Relaxed structures from a DFT study of interstitial H at the C core of the basal 90° Shockley partial in SiC (P63mc)

They can include metastable forms and reference structures, such as a clean host or a free molecule. Learned potentials proposed many of the starting structures, and made any amorphous part.

The defect in the dipole's cell (C448HSi448, charge +1), relaxed in r2SCAN:
897
Lattice="19.5304 -20.1947 -1.4829 17.7455 20.1947 1.5496 0 0 12.3107" pbc="T T T"
C 7.01 -2.965 -0.076
Si 5.322 -2.263 -0.075
C 19.097 -17.974 -0.017
Si 20.9 -17.353 -0.012
C 20.984 -15.458 0.006
C 15.689 -15.422 -0.004
Si 17.464 -14.8 0.004
Si 22.781 -14.84 0.015
C 17.5 -12.908 0.021
C 22.817 -12.933 0.033
Si 15.739 -12.271 0.019
Si 21.045 -12.294 0.03
C 10.431 -10.406 0.023
C 15.737 -10.393 0.033
C 21.054 -10.397 0.044
Si 13.965 -9.771 0.031
Si 19.275 -9.763 0.042
C 8.648 -7.944 0.006
C 13.942 -7.894 0.045
Si 10.42 -7.346 0.033
C 31.804 -5.32 0.034
Si 6.932 -4.844 -0.027
Si 28.176 -4.587 0.041
C 33.719 -2.815 0.006
C 28.167 -2.606 0.008
Si 31.956 -2.156 -0.009
Si 26.393 -12.326 0.052
C 26.401 -10.406 0.056
Si 24.621 -9.759 0.053
C 19.253 -7.866 0.056
C 24.616 -7.839 0.065
C 29.97 -7.83 0.055
Si 15.699 -7.257 0.053
Si 21.025 -7.237 0.064
Si 26.398 -7.188 0.068
C 10.414 -5.498 0.051
C 15.651 -5.374 0.071
C 20.973 -5.343 0.081
C 26.382 -5.263 0.08
Si 12.147 -4.817 0.068
Si 17.4 -4.729 0.078
Si 22.741 -4.7 0.09
C 12.105 -2.938 0.103
C 17.296 -2.837 0.096
C 22.632 -2.802 0.114
Si 10.346 -2.411 0.124
Si 15.505 -2.219 0.097
Si 20.804 -2.191 0.106
Si 26.229 -2.084 0.131
C 15.316 -0.333 0.107
C 20.601 -0.306 0.121
Si 13.514 0.287 0.125
Si 18.79 0.322 0.108
Si 24.058 0.371 0.19
C 25.85 -0.225 0.298
C 9.985 -0.579 0.393
C 8.45 -0.545 1.082
C 29.618 -0.197 1.321
Si 7.897 -2.368 1.443
C 2.881 -0.331 1.43
Si 4.708 0.273 1.4
Si 31.406 0.388 1.444
Si 18.242 -17.335 1.523
C 18.327 -15.444 1.54
Si 14.835 -14.771 1.537
Si 20.112 -14.818 1.546
Si 7.765 -7.34 1.539
C 7.777 -5.485 1.523
C 4.396 -2.909 1.452
C 30.988 -2.763 1.54
Si 2.681 -2.228 1.465
Si 34.653 -2.19 1.539
Si 29.204 -2.058 1.51
C 34.859 -0.294 1.505
Si 36.662 0.33 1.518
C 4.964 2.154 1.471
C 31.585 2.276 1.511
Si 6.838 2.705 1.475
Si 33.36 2.886 1.526
Si 28.168 3.03 1.535
C 6.843 4.637 1.515
C 28.182 4.875 1.546
Si 29.952 5.46 1.546
Si 10.431 10.432 1.545
C 15.794 12.308 1.535
C 21.097 12.282 1.54
Si 17.578 12.927 1.534
Si 22.87 12.886 1.539
Si 12.238 12.969 1.533
C 17.63 14.819 1.516
C 22.905 14.76 1.519
Si 19.419 15.444 1.512
Si 14.089 15.48 1.513
C 19.526 17.34 1.484
Si 17.787 17.99 1.485
C 25.494 -12.963 1.582
C 14.858 -12.89 1.555
C 20.152 -12.919 1.564
Si 13.094 -12.262 1.554
Si 18.385 -12.284 1.563
Si 23.717 -12.309 1.575
C 13.089 -10.397 1.567
C 18.39 -10.396 1.577
C 23.728 -10.4 1.588
Si 11.314 -9.794 1.565
Si 16.616 -9.763 1.576
Si 21.945 -9.763 1.586
Si 27.292 -9.757 1.597
C 11.302 -7.931 1.575
C 16.59 -7.874 1.59
C 21.93 -7.857 1.6
C 27.294 -7.826 1.603
Si 13.056 -7.288 1.587
Si 18.355 -7.245 1.598
Si 23.707 -7.219 1.607
Si 29.077 -7.18 1.593
C 13.024 -5.416 1.607
C 18.301 -5.357 1.616
C 23.667 -5.316 1.624
C 29.088 -5.242 1.581
Si 9.542 -4.902 1.591
Si 14.762 -4.751 1.614
Si 20.059 -4.718 1.623
Si 25.445 -4.654 1.629
Si 30.917 -4.667 1.571
C 9.561 -3.075 1.635
C 14.679 -2.861 1.637
C 19.947 -2.823 1.643
Si 12.905 -2.26 1.641
Si 18.139 -2.203 1.64
C 10.585 2.114 1.599
C 15.958 2.203 1.63
C 21.259 2.228 1.636
C 26.435 2.392 1.637
Si 12.358 2.796 1.612
Si 17.718 2.838 1.626
Si 22.992 2.88 1.639
C 12.268 4.691 1.59
C 17.629 4.727 1.602
C 22.93 4.762 1.607
Si 8.643 5.284 1.557
Si 14.045 5.342 1.592
Si 19.39 5.366 1.601
Si 24.668 5.439 1.595
C 8.643 7.215 1.553
C 14.005 7.246 1.574
C 19.347 7.258 1.581
C 24.648 7.306 1.578
C 29.957 7.327 1.562
Si 12.215 7.869 1.565
Si 17.566 7.88 1.576
Si 22.873 7.899 1.579
Si 28.184 7.933 1.565
C 12.21 9.78 1.55
C 17.552 9.77 1.558
C 22.859 9.768 1.564
Si 15.777 10.406 1.552
Si 21.089 10.397 1.558
Si 26.399 10.389 1.566
C 25.355 -2.751 1.663
Si 23.492 -2.162 1.661
C 12.729 -0.37 1.671
C 17.946 -0.317 1.651
C 23.228 -0.282 1.709
Si 10.953 0.221 1.732
Si 16.136 0.31 1.655
Si 21.429 0.338 1.669
Si 26.625 0.547 1.88
Si 28.828 0.552 2.818
Si 8.417 0.216 2.87
Si 6.92 -4.838 3.039
C 6.97 -2.957 2.981
Si 5.241 -2.323 3.005
C 5.31 -0.463 2.972
C 32.224 -0.265 2.994
Si 2.034 0.308 2.987
Si 34.022 0.349 3.038
C 7.849 2.082 2.991
C 2.237 2.2 3.005
C 29.01 2.397 3.05
Si 4.064 2.805 3.004
C 4.133 4.705 3.031
Si 5.942 5.307 3.043
Si 22.049 15.404 3.045
C 16.874 17.357 3.029
C 19.094 -17.975 3.062
Si 20.898 -17.354 3.064
C 20.984 -15.46 3.082
C 15.688 -15.423 3.073
Si 17.464 -14.801 3.08
Si 22.78 -14.84 3.087
C 17.5 -12.909 3.098
C 22.817 -12.933 3.108
Si 15.739 -12.272 3.096
Si 21.045 -12.294 3.106
Si 26.393 -12.327 3.126
C 10.43 -10.405 3.101
C 15.737 -10.393 3.111
C 21.054 -10.398 3.121
C 26.4 -10.407 3.132
Si 13.965 -9.771 3.109
Si 19.275 -9.763 3.12
Si 24.621 -9.759 3.13
C 8.648 -7.938 3.084
C 13.943 -7.893 3.124
C 19.253 -7.866 3.135
C 24.615 -7.839 3.143
C 29.97 -7.83 3.132
Si 10.418 -7.335 3.113
Si 15.699 -7.256 3.132
Si 21.024 -7.237 3.141
Si 26.398 -7.188 3.145
C 10.409 -5.483 3.131
C 31.804 -5.321 3.112
Si 12.137 -4.795 3.143
Si 28.175 -4.586 3.117
C 33.72 -2.815 3.083
C 28.164 -2.606 3.083
Si 31.957 -2.155 3.066
H 6.366 -0.216 3.056
C 34.2 2.238 3.062
Si 9.64 2.758 3.116
Si 30.768 2.95 3.054
C 9.572 4.66 3.107
C 14.953 4.714 3.139
C 20.287 4.738 3.145
C 25.551 4.837 3.134
C 30.813 4.821 3.079
Si 11.354 5.318 3.122
Si 16.724 5.355 3.137
Si 22.037 5.385 3.141
Si 27.304 5.477 3.094
C 11.326 7.232 3.106
C 16.681 7.252 3.117
C 22.003 7.269 3.121
C 27.299 7.335 3.102
Si 9.538 7.86 3.093
Si 14.894 7.875 3.112
Si 20.225 7.884 3.117
Si 25.524 7.922 3.113
C 9.539 9.783 3.085
C 14.884 9.773 3.094
C 20.209 9.767 3.1
C 25.514 9.781 3.107
Si 13.106 10.415 3.089
Si 18.437 10.401 3.095
Si 23.739 10.391 3.101
C 13.122 12.327 3.074
C 18.45 12.294 3.076
C 23.739 12.263 3.084
Si 14.914 12.94 3.071
Si 20.226 12.911 3.075
C 14.964 14.837 3.054
C 20.271 14.795 3.055
Si 16.765 15.459 3.051
C 15.65 -5.373 3.152
C 20.972 -5.343 3.159
C 26.382 -5.264 3.157
Si 17.399 -4.728 3.158
Si 22.74 -4.7 3.168
C 12.085 -2.907 3.173
C 17.292 -2.835 3.178
C 22.628 -2.803 3.195
Si 10.325 -2.327 3.163
Si 15.498 -2.218 3.183
Si 20.801 -2.19 3.187
Si 26.226 -2.084 3.205
C 10.156 -0.43 3.249
C 15.292 -0.332 3.209
C 20.591 -0.306 3.204
Si 13.473 0.284 3.239
Si 18.785 0.323 3.192
C 13.269 2.177 3.176
C 18.619 2.215 3.17
C 23.873 2.26 3.183
Si 15.042 2.822 3.167
Si 20.367 2.853 3.17
Si 25.57 2.979 3.168
Si 24.048 0.37 3.26
C 25.839 -0.225 3.367
C 7.758 -0.568 4.378
C 29.613 -0.2 4.39
C 2.831 -0.334 4.545
Si 4.625 0.268 4.533
Si 31.4 0.389 4.512
C 4.944 2.152 4.531
Si 6.82 2.72 4.523
C 17.97 19.884 4.542
Si 18.241 -17.335 4.602
C 23.66 -15.484 4.623
C 18.326 -15.444 4.618
Si 14.835 -14.771 4.613
Si 20.112 -14.818 4.623
C 14.857 -12.89 4.632
C 20.152 -12.919 4.642
Si 13.093 -12.263 4.631
Si 18.385 -12.284 4.64
C 13.088 -10.397 4.644
Si 11.314 -9.792 4.641
C 11.301 -7.93 4.649
Si 7.766 -7.33 4.615
C 7.771 -5.467 4.598
Si 30.916 -4.667 4.647
C 4.386 -2.915 4.567
C 30.986 -2.763 4.616
Si 7.791 -2.392 4.552
Si 2.668 -2.232 4.56
Si 34.649 -2.19 4.618
Si 29.201 -2.061 4.583
C 34.848 -0.294 4.588
Si 36.657 0.329 4.602
C 31.583 2.275 4.586
Si 33.359 2.885 4.601
Si 28.168 3.032 4.602
C 6.837 4.645 4.571
C 28.182 4.875 4.622
Si 8.64 5.28 4.633
Si 29.951 5.46 4.621
C 8.642 7.212 4.631
C 29.956 7.327 4.639
Si 12.213 7.866 4.646
Si 28.183 7.933 4.642
C 12.209 9.778 4.631
C 17.551 9.768 4.636
C 22.859 9.769 4.642
Si 10.431 10.432 4.623
Si 15.776 10.405 4.631
Si 21.089 10.396 4.636
Si 26.399 10.393 4.644
C 15.793 12.307 4.614
C 21.095 12.281 4.618
Si 17.577 12.926 4.612
Si 22.867 12.888 4.618
Si 12.238 12.969 4.611
C 17.629 14.819 4.594
C 22.894 14.763 4.598
Si 19.418 15.441 4.591
Si 14.089 15.48 4.59
C 19.526 17.338 4.566
Si 17.786 17.988 4.565
C 25.493 -12.96 4.657
Si 23.716 -12.308 4.651
C 18.39 -10.396 4.655
C 23.727 -10.4 4.665
Si 16.616 -9.763 4.653
Si 21.944 -9.763 4.664
Si 27.291 -9.758 4.674
C 16.591 -7.874 4.668
C 21.93 -7.857 4.678
C 27.294 -7.827 4.68
Si 13.053 -7.283 4.661
Si 18.355 -7.244 4.676
Si 23.707 -7.219 4.684
Si 29.076 -7.181 4.67
C 13.017 -5.408 4.681
C 18.3 -5.356 4.694
C 23.667 -5.317 4.702
C 29.087 -5.243 4.657
Si 9.53 -4.859 4.654
Si 14.754 -4.746 4.692
Si 20.058 -4.717 4.702
Si 25.444 -4.656 4.705
C 9.525 -2.993 4.687
C 14.655 -2.853 4.717
C 19.945 -2.823 4.724
C 25.354 -2.752 4.74
Si 12.868 -2.249 4.728
Si 18.136 -2.202 4.72
Si 23.491 -2.164 4.738
C 17.941 -0.316 4.734
Si 16.128 0.311 4.742
Si 21.426 0.338 4.747
C 10.537 2.117 4.71
C 15.956 2.203 4.712
C 21.26 2.229 4.714
C 26.433 2.394 4.707
Si 12.331 2.779 4.71
Si 17.715 2.838 4.706
Si 22.992 2.881 4.713
C 12.257 4.68 4.671
C 17.628 4.726 4.682
C 22.93 4.763 4.685
Si 14.037 5.336 4.673
Si 19.389 5.366 4.68
Si 24.668 5.438 4.671
C 14.002 7.242 4.653
C 19.347 7.257 4.659
C 24.649 7.306 4.656
Si 17.564 7.879 4.654
Si 22.873 7.899 4.657
C 12.592 -0.369 4.802
C 23.227 -0.282 4.786
Si 10.714 0.219 4.865
Si 26.616 0.55 4.929
Si 7.271 0.223 5.942
Si 28.815 0.558 5.867
C 19.093 -17.973 6.141
Si 20.897 -17.35 6.145
Si 6.912 -4.86 6.135
C 6.961 -3.002 6.101
Si 5.277 -2.274 6.096
Si 31.947 -2.157 6.145
C 5.461 -0.374 6.061
C 32.194 -0.264 6.079
Si 2.014 0.313 6.085
Si 34.013 0.351 6.123
C 7.657 2.097 6.086
C 2.232 2.203 6.085
C 34.194 2.239 6.141
C 29.008 2.396 6.121
Si 4.058 2.814 6.08
Si 30.767 2.952 6.125
Si 5.938 5.313 6.115
Si 14.914 12.941 6.15
C 14.963 14.838 6.133
C 20.267 14.793 6.137
Si 22.045 15.398 6.141
Si 16.764 15.459 6.13
C 16.871 17.358 6.11
C 20.984 -15.457 6.161
C 15.686 -15.422 6.151
Si 17.464 -14.8 6.158
Si 22.78 -14.836 6.167
C 17.499 -12.908 6.176
C 22.817 -12.93 6.187
Si 15.738 -12.272 6.174
Si 21.044 -12.293 6.184
Si 26.391 -12.327 6.204
C 10.43 -10.405 6.177
C 15.736 -10.393 6.188
C 21.054 -10.397 6.199
C 26.399 -10.407 6.21
Si 13.964 -9.77 6.185
Si 19.275 -9.763 6.197
Si 24.62 -9.759 6.208
C 8.646 -7.938 6.159
C 13.941 -7.891 6.198
C 19.253 -7.866 6.212
C 24.615 -7.84 6.22
C 29.969 -7.831 6.21
Si 10.414 -7.331 6.181
Si 15.698 -7.254 6.208
Si 21.025 -7.236 6.219
Si 26.397 -7.19 6.222
C 10.399 -5.475 6.193
C 15.647 -5.371 6.227
C 20.973 -5.343 6.237
C 26.381 -5.265 6.235
C 31.802 -5.319 6.19
Si 12.131 -4.799 6.221
Si 17.395 -4.727 6.235
Si 22.741 -4.7 6.246
Si 28.174 -4.592 6.193
C 33.714 -2.812 6.162
C 28.161 -2.613 6.159
C 18.621 2.215 6.248
Si 9.542 2.679 6.21
Si 15.035 2.819 6.246
Si 20.368 2.853 6.248
Si 25.573 2.98 6.237
C 9.531 4.618 6.191
C 14.949 4.711 6.217
C 20.287 4.738 6.223
C 25.553 4.835 6.213
C 30.812 4.821 6.156
Si 11.328 5.292 6.202
Si 16.721 5.354 6.216
Si 22.038 5.386 6.219
Si 27.306 5.475 6.17
C 11.315 7.217 6.184
C 16.679 7.251 6.196
C 22.002 7.269 6.198
C 27.299 7.333 6.18
Si 9.534 7.858 6.171
Si 14.891 7.872 6.19
Si 20.224 7.884 6.195
Si 25.524 7.921 6.19
C 9.538 9.782 6.162
C 14.883 9.771 6.173
C 20.208 9.765 6.178
C 25.514 9.78 6.183
Si 13.106 10.414 6.167
Si 18.437 10.4 6.172
Si 23.74 10.392 6.178
C 13.122 12.327 6.153
C 18.449 12.293 6.154
C 23.739 12.266 6.162
Si 20.224 12.909 6.154
C 12.066 -2.914 6.255
C 17.284 -2.834 6.255
C 22.631 -2.802 6.275
Si 10.294 -2.372 6.276
Si 15.486 -2.216 6.259
Si 20.802 -2.191 6.265
Si 26.228 -2.095 6.278
C 15.267 -0.331 6.284
C 20.595 -0.305 6.285
Si 13.434 0.281 6.321
Si 18.786 0.323 6.271
Si 24.042 0.375 6.331
C 13.263 2.174 6.258
C 23.876 2.262 6.26
C 25.848 -0.227 6.432
C 9.852 -0.543 6.535
C 8.25 -0.555 7.266
C 29.525 -0.195 7.48
C 4.399 -2.891 7.641
Si 7.864 -2.391 7.602
Si 2.678 -2.223 7.639
C 2.865 -0.326 7.621
Si 4.674 0.289 7.603
Si 31.392 0.406 7.603
C 4.919 2.179 7.624
Si 6.765 2.772 7.622
Si 17.781 17.989 7.649
C 17.958 19.885 7.632
Si 18.241 -17.332 7.68
C 23.657 -15.477 7.708
C 18.327 -15.442 7.696
Si 14.835 -14.771 7.693
Si 20.113 -14.816 7.703
C 25.49 -12.952 7.74
C 14.856 -12.89 7.71
C 20.153 -12.917 7.72
Si 13.093 -12.262 7.709
Si 18.385 -12.284 7.718
Si 23.714 -12.305 7.732
C 13.087 -10.397 7.721
C 18.39 -10.395 7.732
C 23.726 -10.398 7.744
Si 11.313 -9.792 7.716
Si 16.615 -9.762 7.73
Si 21.944 -9.762 7.741
C 11.298 -7.928 7.721
C 16.59 -7.873 7.745
Si 7.764 -7.345 7.696
Si 13.052 -7.286 7.737
Si 29.076 -7.183 7.747
C 7.773 -5.492 7.681
C 29.086 -5.245 7.735
Si 9.534 -4.901 7.743
Si 30.913 -4.666 7.725
C 30.977 -2.755 7.695
Si 34.648 -2.189 7.697
Si 29.182 -2.077 7.667
C 34.848 -0.294 7.666
Si 36.654 0.331 7.685
C 31.573 2.282 7.666
Si 33.358 2.888 7.68
Si 28.175 3.026 7.678
C 6.819 4.674 7.663
C 12.246 4.671 7.748
C 28.182 4.868 7.701
Si 8.63 5.28 7.714
Si 14.03 5.331 7.749
Si 24.67 5.437 7.75
Si 29.951 5.459 7.699
C 8.64 7.212 7.71
C 13.998 7.238 7.73
C 19.346 7.257 7.737
C 24.65 7.305 7.733
C 29.955 7.325 7.717
Si 12.208 7.86 7.722
Si 17.564 7.878 7.732
Si 22.874 7.898 7.734
Si 28.183 7.933 7.719
C 12.208 9.775 7.707
C 17.551 9.768 7.714
C 22.859 9.768 7.719
Si 10.43 10.431 7.7
Si 15.776 10.405 7.708
Si 21.088 10.394 7.714
Si 26.398 10.393 7.719
C 15.793 12.307 7.691
C 21.093 12.277 7.696
Si 17.577 12.926 7.69
Si 22.864 12.88 7.699
Si 12.237 12.969 7.689
C 22.89 14.748 7.683
C 17.627 14.818 7.674
Si 19.416 15.441 7.673
Si 14.087 15.481 7.668
C 19.519 17.337 7.655
Si 27.291 -9.759 7.753
C 21.93 -7.857 7.756
C 27.294 -7.828 7.758
Si 18.354 -7.244 7.752
Si 23.708 -7.219 7.762
C 13.015 -5.413 7.756
C 18.299 -5.356 7.77
C 23.669 -5.316 7.779
Si 14.752 -4.747 7.768
Si 20.058 -4.718 7.779
Si 25.447 -4.657 7.784
C 9.545 -3.069 7.794
C 14.65 -2.854 7.793
C 19.944 -2.823 7.8
C 25.362 -2.75 7.82
Si 12.861 -2.254 7.806
Si 18.134 -2.202 7.795
Si 23.497 -2.165 7.817
C 17.938 -0.316 7.807
Si 16.121 0.31 7.812
Si 21.434 0.339 7.826
C 10.514 2.089 7.785
C 15.956 2.203 7.787
C 21.265 2.229 7.792
C 26.442 2.385 7.785
Si 12.313 2.769 7.782
Si 17.716 2.838 7.782
Si 22.996 2.883 7.792
C 17.627 4.726 7.759
C 22.932 4.763 7.762
Si 19.389 5.366 7.757
C 12.569 -0.373 7.879
C 23.247 -0.281 7.867
Si 10.684 0.191 7.992
Si 26.564 0.557 7.972
Si 7.473 0.207 8.928
Si 28.893 0.57 9.033
C 5.592 -0.366 9.08
C 32.203 -0.262 9.148
C 7.683 2.103 9.139
C 19.094 -17.972 9.219
Si 20.898 -17.348 9.225
C 20.984 -15.455 9.241
C 15.688 -15.421 9.229
Si 17.465 -14.799 9.237
C 8.647 -7.945 9.24
Si 6.926 -4.851 9.206
C 6.997 -2.978 9.16
C 33.713 -2.812 9.239
C 28.169 -2.621 9.244
Si 5.313 -2.26 9.157
Si 31.949 -2.156 9.222
Si 2.038 0.316 9.16
Si 34.016 0.352 9.195
C 2.229 2.208 9.168
C 34.195 2.24 9.218
C 29 2.397 9.212
Si 4.048 2.822 9.167
Si 30.773 2.956 9.215
C 30.81 4.821 9.236
Si 5.932 5.327 9.204
Si 27.307 5.475 9.25
Si 9.534 7.859 9.249
C 9.538 9.782 9.24
C 14.883 9.771 9.249
Si 13.105 10.413 9.243
Si 18.438 10.401 9.25
C 13.121 12.326 9.229
C 18.451 12.295 9.232
C 23.738 12.258 9.241
Si 14.914 12.941 9.227
Si 20.227 12.912 9.232
C 14.962 14.839 9.21
C 20.272 14.798 9.215
Si 22.051 15.411 9.215
Si 16.763 15.46 9.209
C 16.869 17.358 9.191
Si 22.78 -14.836 9.25
C 17.5 -12.907 9.253
C 22.817 -12.93 9.268
Si 15.738 -12.271 9.252
Si 21.044 -12.293 9.263
Si 26.392 -12.326 9.286
C 10.431 -10.406 9.254
C 15.737 -10.393 9.265
C 21.054 -10.397 9.277
C 26.4 -10.406 9.29
Si 13.964 -9.771 9.263
Si 19.275 -9.763 9.275
Si 24.62 -9.759 9.286
C 13.941 -7.894 9.274
C 19.253 -7.866 9.289
C 24.615 -7.84 9.298
C 29.969 -7.831 9.288
Si 10.418 -7.345 9.263
Si 15.698 -7.256 9.285
Si 21.025 -7.237 9.296
Si 26.397 -7.191 9.301
C 10.408 -5.497 9.28
C 15.647 -5.372 9.303
C 20.973 -5.343 9.314
C 26.383 -5.266 9.313
C 31.801 -5.318 9.266
Si 12.137 -4.811 9.301
Si 17.396 -4.728 9.311
Si 22.741 -4.7 9.323
Si 28.177 -4.597 9.275
C 12.082 -2.927 9.339
C 17.286 -2.835 9.33
C 22.632 -2.803 9.35
Si 15.489 -2.217 9.332
Si 20.803 -2.192 9.34
Si 18.791 0.323 9.341
C 13.262 2.172 9.327
C 18.625 2.215 9.322
C 23.883 2.264 9.338
Si 9.552 2.689 9.284
Si 15.035 2.819 9.318
Si 20.371 2.854 9.324
Si 25.58 2.978 9.336
C 9.535 4.623 9.268
C 14.948 4.71 9.293
C 20.288 4.738 9.3
C 25.556 4.833 9.289
Si 11.328 5.294 9.279
Si 16.72 5.354 9.292
Si 22.039 5.385 9.297
C 11.316 7.218 9.262
C 16.678 7.251 9.273
C 22.003 7.269 9.276
C 27.3 7.332 9.256
Si 14.89 7.871 9.266
Si 20.225 7.884 9.273
Si 25.525 7.921 9.267
C 20.209 9.765 9.256
C 25.514 9.779 9.26
Si 23.739 10.388 9.256
Si 10.315 -2.401 9.363
Si 26.25 -2.101 9.36
C 15.271 -0.331 9.354
C 20.6 -0.306 9.357
Si 13.438 0.28 9.388
Si 24.067 0.384 9.412
C 25.933 -0.219 9.522
C 9.898 -0.569 9.648
C 8.307 -0.556 10.345
C 29.609 -0.201 10.567
C 4.422 -2.88 10.706
Si 7.888 -2.385 10.677
Si 2.695 -2.221 10.709
Si 29.202 -2.071 10.748
C 2.915 -0.325 10.682
C 34.851 -0.293 10.738
Si 4.755 0.283 10.651
Si 31.413 0.394 10.685
C 4.941 2.174 10.695
C 31.581 2.279 10.745
Si 6.786 2.761 10.692
C 6.827 4.668 10.739
Si 19.42 15.445 10.75
Si 14.087 15.481 10.746
C 19.527 17.341 10.731
Si 17.786 17.99 10.726
C 17.973 19.887 10.708
Si 18.241 -17.332 10.758
C 18.327 -15.442 10.774
Si 14.836 -14.77 10.771
Si 20.112 -14.816 10.781
C 25.494 -12.963 10.821
C 14.858 -12.889 10.788
C 20.152 -12.917 10.798
Si 13.095 -12.263 10.787
Si 18.385 -12.283 10.796
Si 23.717 -12.309 10.811
C 13.089 -10.398 10.799
C 18.39 -10.395 10.81
C 23.728 -10.4 10.822
Si 11.315 -9.796 10.796
Si 16.615 -9.763 10.808
Si 21.945 -9.763 10.819
Si 27.292 -9.757 10.831
C 11.302 -7.936 10.803
C 16.59 -7.874 10.822
C 21.93 -7.857 10.833
C 27.294 -7.827 10.837
Si 7.765 -7.344 10.773
Si 13.055 -7.292 10.816
Si 18.355 -7.245 10.83
Si 23.708 -7.219 10.84
Si 29.077 -7.182 10.827
C 7.776 -5.488 10.757
C 13.022 -5.42 10.835
C 18.3 -5.357 10.847
C 29.088 -5.245 10.815
Si 9.541 -4.911 10.824
Si 14.757 -4.75 10.846
Si 30.917 -4.668 10.804
C 30.987 -2.762 10.775
Si 34.649 -2.189 10.773
Si 36.657 0.332 10.756
Si 33.361 2.888 10.76
Si 28.167 3.034 10.779
C 12.252 4.674 10.825
C 17.63 4.727 10.834
C 22.932 4.762 10.839
C 28.183 4.876 10.78
Si 8.635 5.283 10.792
Si 14.034 5.333 10.826
Si 19.39 5.367 10.834
Si 24.671 5.437 10.828
Si 29.952 5.462 10.781
C 8.641 7.214 10.787
C 14 7.24 10.808
C 19.347 7.258 10.814
C 24.65 7.304 10.809
C 29.957 7.327 10.795
Si 12.21 7.863 10.798
Si 17.565 7.88 10.808
Si 22.874 7.897 10.811
Si 28.184 7.932 10.797
C 12.208 9.776 10.784
C 17.552 9.77 10.791
C 22.859 9.766 10.797
Si 10.43 10.431 10.778
Si 15.777 10.406 10.785
Si 21.089 10.396 10.792
Si 26.399 10.388 10.799
C 15.794 12.308 10.768
C 21.096 12.28 10.774
Si 17.578 12.927 10.767
Si 22.868 12.885 10.775
Si 12.237 12.969 10.765
C 17.63 14.82 10.751
C 22.9 14.76 10.757
C 23.669 -5.316 10.857
Si 20.059 -4.718 10.855
Si 25.447 -4.655 10.862
C 9.559 -3.082 10.878
C 14.664 -2.858 10.87
C 19.947 -2.824 10.875
C 25.362 -2.748 10.893
Si 12.881 -2.259 10.883
Si 18.139 -2.204 10.869
Si 23.499 -2.166 10.891
C 17.95 -0.317 10.876
C 23.257 -0.282 10.936
Si 16.142 0.311 10.877
Si 21.438 0.34 10.897
C 10.532 2.086 10.855
C 15.963 2.204 10.857
C 21.265 2.229 10.868
C 26.438 2.392 10.876
Si 12.326 2.772 10.854
Si 17.72 2.84 10.856
Si 22.996 2.881 10.874
C 12.609 -0.374 10.954
Si 10.735 0.184 11.074
Si 26.641 0.555 11.136
Si 7.519 0.214 12.022
Si 28.837 0.558 12.077
C 5.627 -0.37 12.172
C 32.223 -0.265 12.229
Si 2.044 0.314 12.216
C 7.713 2.1 12.211
C 2.241 2.205 12.242
Si 4.07 2.811 12.246
Si 34.023 0.35 12.273
C 34.198 2.24 12.296
C 29.013 2.402 12.288
Si 30.771 2.954 12.294
C 9.545 4.629 12.343
C 4.134 4.708 12.27
C 30.814 4.823 12.314
Si 5.943 5.308 12.288
Si 27.304 5.477 12.33
C 11.319 7.223 12.34
C 16.681 7.254 12.35
C 27.3 7.335 12.334
Si 9.536 7.861 12.326
Si 14.894 7.875 12.343
Si 25.524 7.92 12.346
C 9.539 9.784 12.318
C 14.884 9.773 12.326
C 20.209 9.766 12.333
C 25.514 9.778 12.339
Si 13.106 10.415 12.32
Si 18.439 10.402 12.327
Si 23.739 10.388 12.333
C 13.122 12.327 12.306
C 18.453 12.297 12.309
C 23.739 12.259 12.317
Si 14.914 12.941 12.304
Si 20.23 12.915 12.309
C 14.962 14.838 12.287
C 20.279 14.802 12.29
Si 22.061 15.418 12.287
Si 16.764 15.46 12.285
C 16.869 17.358 12.265
C 13.286 2.179 12.395
C 18.621 2.214 12.4
C 23.875 2.26 12.418
Si 9.582 2.7 12.352
Si 15.05 2.826 12.391
Si 20.369 2.852 12.402
Si 25.572 2.979 12.411
C 14.956 4.716 12.369
C 20.288 4.737 12.377
C 25.552 4.837 12.369
Si 11.338 5.302 12.355
Si 16.726 5.357 12.368
Si 22.038 5.385 12.375
C 22.003 7.268 12.354
Si 20.225 7.884 12.35
C 17.977 19.887 13.771
